Relaxed point defects in AlGaBeO4 (Pnma)

Each is one defect in a periodic cell, named by the atoms that it adds and removes. Nearby atoms may have rearranged, and its site needn't be the most stable one. Unless it was free, the lattice is the bulk crystal's, which may come from another functional.

One interstitial F atom (Al16Be16FGa16O64, charge -1), loosely relaxed in r2SCAN:
113
Lattice="0 -5.57 -8.949 0 5.57 -8.949 9.6309 -5.57 0" pbc="T T T"
Al 4.833 -2.779 -15.67
Ga 2.162 -1.394 -15.669
Ga 7.45 -4.182 -15.611
O 5.641 -4.187 -14.682
O 3.34 -2.785 -14.624
O 8.091 -2.677 -14.573
O 0.498 -1.394 -14.63
O 5.454 -1.393 -14.58
O 3.343 0.001 -14.628
O 8.059 -5.671 -14.541
O 0.805 1.389 -14.396
Be 3.765 -1.392 -13.684
Al 9.629 -5.562 -13.408
Ga 2.63 -4.171 -13.446
Al 9.603 -2.776 -13.427
Ga 6.942 -1.395 -13.389
F 2.255 -1.387 -13.283
Be 5.673 -4.178 -13.117
O 8.84 -6.963 -12.433
O 6.329 -5.475 -12.32
O 4.194 -4.177 -12.299
O 8.966 -4.144 -12.314
O 6.357 -2.912 -12.322
O 1.461 -3.051 -12.163
O 1.459 0.268 -12.157
O 4.163 -1.393 -12.128
Be 0.807 -4.271 -11.46
Be 0.805 1.488 -11.458
Ga 2.157 -1.393 -11.294
Al 4.805 -5.57 -11.189
Al 4.836 -2.783 -11.172
Al 4.837 -0.003 -11.171
Ga 7.451 -4.174 -11.147
Be 8.785 -6.963 -10.872
Be 8.747 -1.393 -10.873
O 5.634 -4.183 -10.203
O 5.634 1.398 -10.202
O 8.104 -8.249 -10.092
O 5.427 -6.963 -10.076
O 3.277 -5.676 -10.053
O 8.104 -5.676 -10.093
O 3.286 -2.679 -10.05
O 8.091 -2.681 -10.079
O 0.623 -1.393 -10.058
O 8.09 -0.103 -10.08
O 3.277 2.89 -10.053
O 5.443 -1.393 -10.027
O 3.286 -0.108 -10.05
O 0.598 4.178 -10.049
O 0.789 -4.209 -9.9
O 0.788 1.425 -9.899
Be 3.943 -6.963 -9.26
Be 3.934 -1.393 -9.259
Ga 2.644 -4.175 -8.987
Ga 2.643 1.391 -8.988
Al 9.63 -8.36 -8.948
Ga 6.981 -6.964 -8.92
Al 9.629 -5.566 -8.948
Al 9.614 -2.777 -8.924
Ga 6.977 -1.392 -8.898
Al 9.614 -0.008 -8.925
Be 5.68 -4.168 -8.641
Be 5.679 1.383 -8.64
O 8.809 -6.963 -7.972
O 8.772 -1.393 -7.965
O 6.351 -8.467 -7.866
O 6.351 -5.459 -7.867
O 4.21 -4.166 -7.854
O 4.209 1.38 -7.853
O 9.003 -9.75 -7.815
O 1.52 -5.47 -7.806
O 9.002 -4.177 -7.815
O 1.522 -2.897 -7.805
O 6.343 -2.889 -7.843
O 1.521 0.11 -7.804
O 6.342 0.103 -7.844
O 1.519 2.684 -7.805
O 4.01 -6.964 -7.714
O 3.983 -1.394 -7.689
Be 0.862 -4.188 -7.012
Be 0.861 1.401 -7.013
Al 4.835 -5.577 -6.724
Ga 7.45 -4.177 -6.661
Al 4.803 -2.792 -6.709
Ga 2.161 -1.394 -6.742
Al 4.802 0.004 -6.71
Be 8.748 -6.964 -6.409
Be 8.705 -1.393 -6.401
O 5.642 -4.17 -5.733
O 8.091 -5.682 -5.622
O 3.273 -2.675 -5.565
O 8.058 -2.686 -5.593
O 0.598 -1.393 -5.602
O 5.417 -1.393 -5.596
O 3.273 -0.11 -5.566
O 0.802 1.394 -5.448
Be 3.936 -1.393 -4.782
Al 9.603 -5.582 -4.477
Ga 2.631 -4.185 -4.497
Al 9.625 -2.796 -4.461
Ga 6.971 -1.393 -4.435
Be 5.673 -4.179 -4.168
O 8.779 -6.964 -3.492
O 6.358 -5.445 -3.373
O 8.967 -4.212 -3.365
O 6.329 -2.881 -3.372
O 4.194 -4.18 -3.35
O 1.485 -2.835 -3.337
O 1.487 0.051 -3.336
O 3.991 -1.392 -3.218
Ga 2.154 -1.393 -2.268
Ga 7.451 -4.179 -2.199
Al 4.805 -2.786 -2.241

One interstitial F atom (Al16Be16FGa16O64, charge +1), loosely relaxed in r2SCAN:
113
Lattice="0 -5.57 -8.949 0 5.57 -8.949 9.6309 -5.57 0" pbc="T T T"
Al 4.784 -2.777 -15.695
Ga 2.158 -1.377 -15.709
Ga 7.442 -4.173 -15.642
O 5.588 -4.176 -14.717
O 8.077 -5.67 -14.574
O 8.061 -2.653 -14.589
O 5.421 -1.373 -14.588
O 3.281 -2.668 -14.534
O 0.612 -1.392 -14.543
O 3.268 -0.102 -14.541
O 0.801 1.394 -14.437
Be 3.934 -1.38 -13.752
Ga 2.613 -4.16 -13.488
Al 0.001 -0.009 -13.457
Be 5.537 -4.265 -13.197
F 6.154 -2.852 -12.562
O 8.788 -6.964 -12.455
O 6.299 -5.445 -12.381
O 8.993 -4.225 -12.381
O 4.163 -4.173 -12.315
O 1.508 -2.89 -12.293
O 1.516 0.111 -12.3
O 3.988 -1.407 -12.183
Be 0.841 -4.184 -11.513
Be 0.833 1.395 -11.516
Al 4.752 -5.579 -11.192
Ga 7.466 -4.428 -11.245
Al 4.709 -2.794 -11.151
Ga 2.138 -1.383 -11.244
Al 4.795 -0.009 -11.2
Be 8.742 -1.294 -11.027
Be 8.772 -7.014 -10.892
O 7.833 -2.595 -10.912
O 5.63 -4.164 -10.277
O 5.61 1.387 -10.227
O 8.084 -8.273 -10.106
O 5.408 -6.956 -10.096
O 3.245 -5.68 -10.064
O 8.094 -5.731 -10.103
O 0.604 -1.402 -10.082
O 5.407 -1.414 -10.081
O 3.265 -0.112 -10.07
O 8.056 -0.133 -10.1
O 3.253 2.892 -10.072
O 0.512 4.132 -10.112
O 0.781 -4.198 -9.953
O 3.239 -2.685 -10.045
O 0.767 1.402 -9.946
O 7.922 -2.934 -9.509
Be 3.917 -6.966 -9.277
Be 3.912 -1.391 -9.263
Al 9.611 -8.366 -8.968
Al 9.623 -5.571 -8.954
Ga 2.605 -4.192 -8.988
Al 9.591 -0.005 -8.965
Ga 2.633 1.385 -9.017
Ga 6.958 -6.971 -8.922
Al 0.038 2.797 -8.874
Ga 6.926 -1.353 -8.837
Be 5.673 -4.141 -8.673
Be 5.649 1.406 -8.662
O 8.795 -6.969 -8.001
O 6.317 -8.455 -7.872
O 6.33 -5.438 -7.896
O 4.169 -4.174 -7.861
O 8.834 -1.349 -7.934
O 6.31 0.129 -7.853
O 4.171 1.399 -7.858
O 8.985 -9.745 -7.849
O 1.505 -5.472 -7.836
O 9.045 -4.195 -7.785
O 1.504 -2.9 -7.835
O 6.264 -2.859 -7.785
O 1.532 0.105 -7.84
O 1.547 2.68 -7.811
O 3.979 -6.955 -7.719
O 3.962 -1.388 -7.705
Be 0.84 -4.184 -7.046
Be 0.88 1.378 -7.025
Al 4.791 -5.555 -6.754
Ga 2.153 -1.402 -6.784
Ga 7.435 -4.137 -6.717
Al 4.765 -2.789 -6.705
Al 4.77 0.003 -6.736
Be 8.776 -6.953 -6.454
Be 8.765 -1.372 -6.398
O 8.111 -5.632 -5.697
O 5.6 -4.188 -5.739
O 3.254 -2.675 -5.582
O 8.087 -2.669 -5.627
O 0.608 -1.39 -5.647
O 5.395 -1.382 -5.601
O 3.262 -0.093 -5.584
O 0.825 1.41 -5.469
Be 3.914 -1.384 -4.796
Ga 7.012 -6.791 -4.611
Al 9.608 -8.351 -4.521
Ga 2.623 -4.177 -4.529
Al 9.613 -2.781 -4.485
Ga 6.966 -1.424 -4.489
Al 0.019 0.026 -4.54
Be 5.64 -4.172 -4.182
O 8.8 -6.887 -3.627
O 6.324 -5.475 -3.406
O 4.172 -4.184 -3.367
O 8.991 -4.179 -3.386
O 1.479 -2.889 -3.36
O 6.317 -2.889 -3.398
O 1.508 0.103 -3.353
O 3.967 -1.391 -3.234
Al 4.787 -2.788 -2.259
Ga 2.123 -1.408 -2.295
Ga 7.438 -4.176 -2.22

One interstitial F atom (Al16Be16FGa16O64, charge +3), loosely relaxed in r2SCAN:
113
Lattice="0 -5.57 -8.949 0 5.57 -8.949 9.6309 -5.57 0" pbc="T T T"
Al 0 -0.004 -17.862
Al 4.745 -2.874 -15.684
Ga 2.103 -1.424 -15.692
Ga 7.441 -4.2 -15.61
O 5.6 -4.17 -14.654
O 8.094 -5.65 -14.522
O 3.244 -2.695 -14.516
O 8.03 -2.645 -14.505
O 0.617 -1.382 -14.51
O 3.234 -0.136 -14.415
O 0.801 1.417 -14.372
F 5.32 -1.546 -14.282
Be 3.714 -1.453 -13.615
Al 9.625 -5.558 -13.384
Ga 2.675 -4.19 -13.416
Al 0.019 -2.782 -13.389
Al 9.614 -2.794 -13.403
Be 5.664 -4.213 -13.082
Ga 7.036 -1.51 -13.143
O 8.829 -6.968 -12.431
O 6.336 -5.476 -12.284
O 4.198 -4.196 -12.264
O 8.996 -4.155 -12.283
O 1.538 -2.893 -12.262
O 6.325 -2.942 -12.252
O 1.514 0.124 -12.244
O 3.958 -1.423 -12.112
Be 0.835 1.405 -11.459
Be 0.901 -4.158 -11.442
Al 4.815 -5.598 -11.153
Ga 2.159 -1.381 -11.173
Al 4.794 -0.017 -11.162
Ga 7.469 -4.216 -11.103
Al 4.785 -2.812 -11.137
Be 8.835 -6.98 -10.888
Be 8.795 -1.396 -10.832
O 5.63 -4.201 -10.165
O 5.648 1.357 -10.204
O 8.168 -8.313 -10.132
O 5.452 -7.001 -10.052
O 8.14 -5.721 -10.116
O 8.102 -2.682 -10.067
O 5.427 -1.405 -10.057
O 8.107 -0.116 -10.077
O 3.32 -5.702 -9.974
O 3.288 -2.704 -9.994
O 0.639 -1.411 -10.035
O 3.278 -0.12 -10.021
O 3.306 2.875 -9.985
O 0.623 4.177 -10.03
O 0.835 -4.196 -9.893
O 0.805 1.39 -9.9
Be 3.998 -6.978 -9.199
Be 3.939 -1.398 -9.227
Ga 7.054 -7.18 -9.085
Ga 2.63 -4.197 -8.979
Ga 2.625 1.363 -8.978
Al 9.62 -5.586 -8.938
Al 0.041 -2.81 -8.931
Ga 6.986 -1.349 -8.93
Al 0.009 2.785 -8.929
Be 5.594 -4.058 -8.65
Be 5.664 1.339 -8.637
O 6.612 -5.444 -8.122
O 8.795 -7.019 -7.993
O 6.321 -8.502 -7.855
O 8.805 -1.398 -7.935
O 9.012 -9.753 -7.798
O 1.544 -5.471 -7.768
O 4.216 -4.194 -7.801
O 9.004 -4.167 -7.799
O 1.533 -2.901 -7.768
O 6.306 -2.853 -7.844
O 1.5 0.094 -7.789
O 6.332 0.086 -7.821
O 4.171 1.352 -7.819
O 1.529 2.665 -7.784
O 3.979 -1.399 -7.664
O 4.093 -6.925 -7.595
Be 0.865 -4.181 -6.983
Be 0.869 1.373 -6.994
O 6.482 -6.138 -6.894
Ga 7.49 -3.833 -6.737
Al 4.768 -2.742 -6.664
Ga 2.149 -1.383 -6.745
Al 4.801 -0.021 -6.682
Al 4.587 -5.462 -6.583
Be 8.722 -7.052 -6.454
Be 8.782 -1.323 -6.369
O 7.615 -5.743 -6.01
O 5.593 -4.157 -5.737
O 8.111 -2.617 -5.554
O 5.419 -1.394 -5.554
O 0.492 -1.318 -5.592
O 3.248 -2.679 -5.54
O 3.256 -0.117 -5.54
O 0.783 1.359 -5.426
Be 3.928 -1.394 -4.737
Ga 2.605 -4.139 -4.425
Ga 6.974 -1.375 -4.378
Al 0.219 -0.023 -4.323
Be 5.67 -4.175 -4.157
O 8.826 -6.913 -3.484
O 6.342 -5.507 -3.41
O 9.031 -4.229 -3.371
O 6.355 -2.922 -3.365
O 4.198 -4.195 -3.336
O 1.504 -2.858 -3.301
O 3.996 -1.416 -3.178
O 1.62 0.111 -3.239
Ga 7.47 -4.213 -2.216
Al 4.817 -2.812 -2.217
Ga 2.211 -1.425 -2.182

One interstitial F atom (Al16Be16FGa16O64, atomic moments summing to 0.9 μB), loosely relaxed in r2SCAN:
113
Lattice="0 -5.57 -8.949 0 5.57 -8.949 9.6309 -5.57 0" pbc="T T T"
Al 4.827 -2.784 -15.673
Ga 2.148 -1.397 -15.719
Ga 7.447 -4.179 -15.616
O 5.629 -4.181 -14.678
O 3.311 -2.77 -14.601
O 8.089 -2.677 -14.57
O 0.517 -1.391 -14.623
O 5.422 -1.395 -14.554
O 3.302 -0.027 -14.59
O 8.059 -5.671 -14.548
O 0.804 1.391 -14.399
Be 3.865 -1.403 -13.681
Ga 2.64 -4.212 -13.462
Al 9.601 -5.559 -13.427
Ga 6.952 -1.395 -13.384
F 2.27 -1.402 -13.239
Be 5.674 -4.179 -13.114
O 8.827 -6.963 -12.442
O 6.329 -5.472 -12.319
O 4.189 -4.172 -12.299
O 8.983 -4.154 -12.309
O 6.363 -2.913 -12.32
O 1.47 -2.995 -12.207
O 1.469 0.221 -12.198
O 4.172 -1.392 -12.12
Be 0.808 -4.274 -11.467
Be 0.806 1.49 -11.466
Al 4.805 -5.569 -11.187
Al 4.847 -2.783 -11.167
Ga 2.173 -1.38 -11.184
Al 4.849 -0.002 -11.167
Ga 7.45 -4.177 -11.142
Be 8.771 -6.961 -10.878
Be 8.748 -1.391 -10.877
O 5.629 -4.184 -10.198
O 5.631 1.399 -10.2
O 8.101 -8.248 -10.093
O 5.423 -6.963 -10.072
O 8.099 -5.676 -10.093
O 8.094 -2.681 -10.085
O 0.613 -1.392 -10.056
O 8.095 -0.101 -10.086
O 3.276 2.89 -10.05
O 0.602 4.179 -10.057
O 3.276 -5.674 -10.049
O 3.286 -2.675 -10.047
O 5.449 -1.393 -10.019
O 3.29 -0.108 -10.044
O 0.796 -4.193 -9.918
O 0.794 1.412 -9.915
Be 3.945 -6.963 -9.26
Be 3.959 -1.393 -9.248
Ga 2.641 -4.177 -8.984
Ga 2.641 1.394 -8.984
Al 9.62 -8.359 -8.944
Ga 6.978 -6.964 -8.92
Al 9.62 -5.564 -8.945
Al 9.61 -2.78 -8.936
Ga 6.983 -1.393 -8.892
Al 9.612 -0.004 -8.936
Be 5.677 -4.175 -8.637
Be 5.679 1.387 -8.638
O 8.805 -6.963 -7.972
O 8.778 -1.392 -7.97
O 6.344 -8.462 -7.859
O 6.342 -5.467 -7.858
O 9.001 -9.75 -7.822
O 1.515 -5.464 -7.815
O 4.197 -4.174 -7.839
O 9 -4.176 -7.821
O 1.52 -2.896 -7.811
O 6.34 -2.896 -7.841
O 1.519 0.109 -7.81
O 6.342 0.108 -7.843
O 4.2 1.383 -7.844
O 1.513 2.678 -7.816
O 3.995 -6.964 -7.702
O 3.989 -1.396 -7.687
Be 0.856 -4.183 -7.018
Be 0.855 1.396 -7.018
Ga 2.16 -1.394 -6.756
Al 4.826 -5.578 -6.722
Ga 7.445 -4.181 -6.667
Al 4.806 -2.792 -6.708
Al 4.807 0.002 -6.712
Be 8.746 -6.963 -6.411
Be 8.709 -1.392 -6.408
O 5.625 -4.18 -5.728
O 8.088 -5.68 -5.62
O 3.274 -2.674 -5.572
O 8.058 -2.685 -5.603
O 0.601 -1.393 -5.604
O 5.417 -1.395 -5.596
O 3.275 -0.118 -5.574
O 0.804 1.395 -5.451
Be 3.941 -1.396 -4.782
Al 9.606 -8.344 -4.485
Al 9.607 -5.581 -4.486
Ga 2.633 -4.145 -4.499
Al 9.597 -2.794 -4.485
Ga 6.961 -1.392 -4.433
Be 5.675 -4.178 -4.164
O 8.792 -6.961 -3.495
O 6.366 -5.443 -3.371
O 8.988 -4.197 -3.361
O 6.33 -2.884 -3.371
O 4.19 -4.184 -3.348
O 1.497 -2.849 -3.336
O 1.502 0.072 -3.339
O 3.987 -1.393 -3.218
Ga 2.161 -1.392 -2.262
Ga 7.45 -4.174 -2.194
Al 4.804 -2.786 -2.239

One interstitial F atom (Al16Be16FGa16O64, charge +2, atomic moments summing to 0.9 μB), loosely relaxed in r2SCAN:
113
Lattice="0 -5.57 -8.949 0 5.57 -8.949 9.6309 -5.57 0" pbc="T T T"
Al 4.779 -2.763 -15.69
Ga 2.168 -1.365 -15.684
Ga 7.433 -4.149 -15.623
O 5.58 -4.158 -14.711
O 8.07 -5.668 -14.578
O 8.057 -2.644 -14.572
O 0.595 -1.388 -14.555
O 5.418 -1.362 -14.581
O 3.28 -2.657 -14.526
O 3.272 -0.087 -14.543
O 0.78 1.396 -14.42
Be 3.94 -1.371 -13.749
Al 9.615 -5.577 -13.452
Ga 2.607 -4.155 -13.489
Be 5.517 -4.27 -13.202
O 8.778 -6.963 -12.46
F 6.183 -2.859 -12.521
O 6.26 -5.479 -12.415
O 4.156 -4.17 -12.315
O 8.955 -4.196 -12.334
O 1.503 -2.888 -12.294
O 1.496 0.116 -12.298
O 3.99 -1.404 -12.182
Be 0.839 -4.178 -11.509
Be 0.839 1.395 -11.503
Ga 7.411 -4.544 -11.284
Al 4.727 -5.589 -11.202
Al 4.702 -2.796 -11.161
Ga 2.136 -1.382 -11.249
Al 4.794 0.001 -11.213
Be 8.789 -1.233 -11.002
Be 8.782 -7.038 -10.894
O 7.836 -2.606 -10.811
O 5.651 -4.175 -10.303
O 5.607 1.391 -10.227
O 8.085 -8.285 -10.102
O 5.404 -6.952 -10.101
O 8.099 -5.761 -10.105
O 3.239 -5.679 -10.063
O 0.61 -1.411 -10.08
O 5.433 -1.414 -10.097
O 3.273 -0.115 -10.077
O 8.04 -0.138 -10.092
O 3.248 2.894 -10.071
O 0.508 4.129 -10.097
O 3.248 -2.684 -10.046
O 0.777 -4.204 -9.946
O 0.781 1.405 -9.934
O 8.019 -3.15 -9.576
Be 3.916 -6.964 -9.273
Be 3.908 -1.39 -9.27
Al 9.61 -8.37 -8.961
Ga 2.602 -4.187 -8.986
Al 0.007 -0.016 -8.95
Ga 2.649 1.378 -9.017
Ga 6.959 -6.976 -8.921
Al 9.592 0.006 -8.95
Ga 6.891 -1.25 -8.814
Al 0.109 2.804 -8.836
Be 5.676 -4.16 -8.699
Be 5.637 1.44 -8.66
O 8.802 -6.972 -7.996
O 8.781 -1.38 -7.976
O 6.314 -8.437 -7.863
O 6.343 -5.43 -7.903
O 4.192 -4.16 -7.881
O 6.324 -2.848 -7.883
O 4.166 1.414 -7.855
O 8.976 -9.75 -7.839
O 1.492 -5.479 -7.826
O 9.059 -4.195 -7.792
O 1.504 -2.908 -7.827
O 1.543 0.1 -7.837
O 6.298 0.175 -7.834
O 1.57 2.681 -7.783
O 3.981 -6.941 -7.715
O 3.976 -1.379 -7.716
Be 0.832 -4.184 -7.033
Be 0.904 1.367 -7.014
Al 4.797 -5.544 -6.758
Ga 2.153 -1.407 -6.778
Ga 7.452 -4.15 -6.718
Al 4.775 -2.777 -6.735
Al 4.757 0.021 -6.731
Be 8.781 -6.951 -6.448
Be 8.753 -1.375 -6.41
O 5.62 -4.162 -5.769
O 8.118 -5.634 -5.688
O 3.256 -2.676 -5.598
O 8.085 -2.67 -5.64
O 0.607 -1.39 -5.631
O 5.398 -1.384 -5.63
O 3.261 -0.092 -5.582
O 0.824 1.407 -5.464
Be 3.912 -1.391 -4.806
Ga 7.005 -6.787 -4.615
Al 9.604 -8.344 -4.513
Ga 2.617 -4.169 -4.534
Al 9.611 -2.781 -4.489
Ga 6.957 -1.442 -4.511
Al 0.016 0.025 -4.529
Be 5.637 -4.162 -4.199
O 8.785 -6.899 -3.592
O 6.322 -5.466 -3.415
O 4.17 -4.179 -3.379
O 8.985 -4.18 -3.38
O 1.468 -2.889 -3.352
O 6.312 -2.888 -3.406
O 1.499 0.1 -3.343
O 3.955 -1.397 -3.243
Al 4.782 -2.786 -2.264
Ga 2.13 -1.408 -2.301
Ga 7.422 -4.161 -2.232
